Relaxed crystal structures

Y2GeSi2 (Immm), relaxed in r2SCAN:
{"group": "Immm", "cell": {"a": 4.016, "b": 6.148, "c": 8.399}, "sites": [["Y", "4i", 0, 0, 0.2752], ["Ge", "2b", 0, 0.5, 0.5], ["Si", "4g", 0, 0.3063, 0]]}

CaYAl2Si2 (P-6m2), relaxed in r2SCAN:
{"group": "P-6m2", "cell": {"a": 4.168, "c": 8.44}, "sites": [["Ca", "1a", 0, 0, 0], ["Y", "1b", 0, 0, 0.5], ["Al", "2h", "1/3", "2/3", 0.2544], ["Si", "2i", "2/3", "1/3", 0.2578]]}

CaYSi4 (P-3m1), relaxed in r2SCAN:
{"group": "P-3m1", "cell": {"a": 3.952, "c": 8.958}, "sites": [["Ca", "1a", 0, 0, 0], ["Y", "1b", 0, 0, 0.5], ["Si", "2d", "1/3", "2/3", 0.2216], ["Si", "2d", "2/3", "1/3", 0.2896]]}

CaYSi4 (P6/mmm), relaxed in r2SCAN:
{"group": "P6/mmm", "cell": {"a": 4.065, "c": 8.247}, "sites": [["Ca", "1a", 0, 0, 0], ["Y", "1b", 0, 0, 0.5], ["Si", "4h", "1/3", "2/3", 0.2547]]}

YSi2 (I41/amd), relaxed in PBEsol:
{"group": "I4_1/amd", "origin": 1, "cell": {"a": 3.935, "c": 14.469}, "sites": [["Y", "4a", 0, 0, 0], ["Si", "8e", 0, 0, 0.4181]]}

YAlSi2 (P-3m1), relaxed in PBEsol:
{"group": "P-3m1", "cell": {"a": 4.111, "c": 10.475}, "sites": [["Y", "2c", 0, 0, 0.1784], ["Si", "2d", "1/3", "2/3", 0.9936], ["Si", "2d", "1/3", "2/3", 0.3459], ["Al", "2d", "1/3", "2/3", 0.5886]]}

Y2AlSi3 (P-6m2), relaxed in r2SCAN:
{"group": "P-6m2", "cell": {"a": 4.135, "c": 7.983}, "sites": [["Y", "2g", 0, 0, 0.2371], ["Si", "1c", "1/3", "2/3", 0], ["Si", "1e", "2/3", "1/3", 0], ["Al", "1d", "1/3", "2/3", 0.5], ["Si", "1f", "2/3", "1/3", 0.5]]}

Y3Al2Si4 (P-6m2), relaxed in r2SCAN:
{"group": "P-6m2", "cell": {"a": 4.139, "c": 12.014}, "sites": [["Y", "2g", 0, 0, 0.1582], ["Y", "1b", 0, 0, 0.5], ["Si", "1c", "1/3", "2/3", 0], ["Si", "1e", "2/3", "1/3", 0], ["Al", "2h", "1/3", "2/3", 0.3339], ["Si", "2i", "2/3", "1/3", 0.3291]]}

Y2AlSi3 (P6/mmm), relaxed in PBEsol:
{"group": "P6/mmm", "cell": {"a": 8.203, "c": 3.918}, "sites": [["Y", "1a", 0, 0, 0], ["Y", "3f", 0.5, 0, 0], ["Al", "2d", "1/3", "2/3", 0.5], ["Si", "6m", 0.1653, 0.3306, 0.5]]}

Y2AlSi3 (Imm2), relaxed in r2SCAN:
{"group": "Imm2", "cell": {"a": 4.162, "b": 8.015, "c": 7.049}, "sites": [["Y", "4d", 0, 0.2493, 0], ["Al", "2a", 0, 0, 0.3342], ["Si", "2a", 0, 0, 0.673], ["Si", "2b", 0, 0.5, 0.3302], ["Si", "2b", 0, 0.5, 0.6649]]}

Y2AlSi3 (Imm2), relaxed in PBEsol:
{"group": "Imm2", "cell": {"a": 4.021, "b": 4.056, "c": 14.177}, "sites": [["Y", "2a", 0, 0, 0], ["Y", "2b", 0, 0.5, 0.2628], ["Si", "2a", 0, 0, 0.4234], ["Al", "2a", 0, 0, 0.5911], ["Si", "2b", 0, 0.5, 0.6781], ["Si", "2b", 0, 0.5, 0.8417]]}

Y4GaAlSi6 (P-6m2), relaxed in r2SCAN:
{"group": "P-6m2", "cell": {"a": 4.116, "c": 16.011}, "sites": [["Y", "2g", 0, 0, 0.1317], ["Y", "2g", 0, 0, 0.3684], ["Al", "1c", "1/3", "2/3", 0], ["Si", "1e", "2/3", "1/3", 0], ["Ga", "1d", "1/3", "2/3", 0.5], ["Si", "1f", "2/3", "1/3", 0.5], ["Si", "2h", "1/3", "2/3", 0.2501], ["Si", "2i", "2/3", "1/3", 0.2503]]}

Y3GaAlSi4 (P3m1), relaxed in PBEsol:
{"group": "P3m1", "cell": {"a": 4.114, "c": 11.718}, "sites": [["Y", "1a", 0, 0, 0.158], ["Y", "1a", 0, 0, 0.4994], ["Y", "1a", 0, 0, 0.839], ["Si", "1b", "1/3", "2/3", -0.0012], ["Si", "1c", "2/3", "1/3", -0.0017], ["Al", "1b", "1/3", "2/3", 0.3317], ["Si", "1c", "2/3", "1/3", 0.3296], ["Ga", "1b", "1/3", "2/3", 0.6647], ["Si", "1c", "2/3", "1/3", 0.6692]]}

Y5GaAl2Si7 (P-6m2), relaxed in r2SCAN:
{"group": "P-6m2", "cell": {"a": 4.119, "c": 20.051}, "sites": [["Y", "2g", 0, 0, 0.1047], ["Y", "2g", 0, 0, 0.2948], ["Y", "1b", 0, 0, 0.5], ["Ga", "1c", "1/3", "2/3", 0], ["Si", "1e", "2/3", "1/3", 0], ["Si", "2h", "1/3", "2/3", 0.1999], ["Si", "2i", "2/3", "1/3", 0.1993], ["Al", "2h", "1/3", "2/3", 0.4001], ["Si", "2i", "2/3", "1/3", 0.3973]]}

Y5GaAl2Si7 (I41), relaxed in r2SCAN:
{"group": "I4_1", "cell": {"a": 9.122, "c": 14.228}, "sites": [["Y", "4a", 0, 0, 0], ["Y", "8b", 0.1941, 0.404, 0.0026], ["Y", "8b", 0.3938, 0.7994, -0.0014], ["Si", "4a", 0, 0, 0.418], ["Si", "8b", 0.2015, 0.4038, 0.4161], ["Si", "8b", 0.4, 0.7969, 0.4182], ["Ga", "4a", 0, 0, 0.5851], ["Al", "8b", 0.1979, 0.3941, 0.5832], ["Si", "8b", 0.3971, 0.801, 0.5827]]}
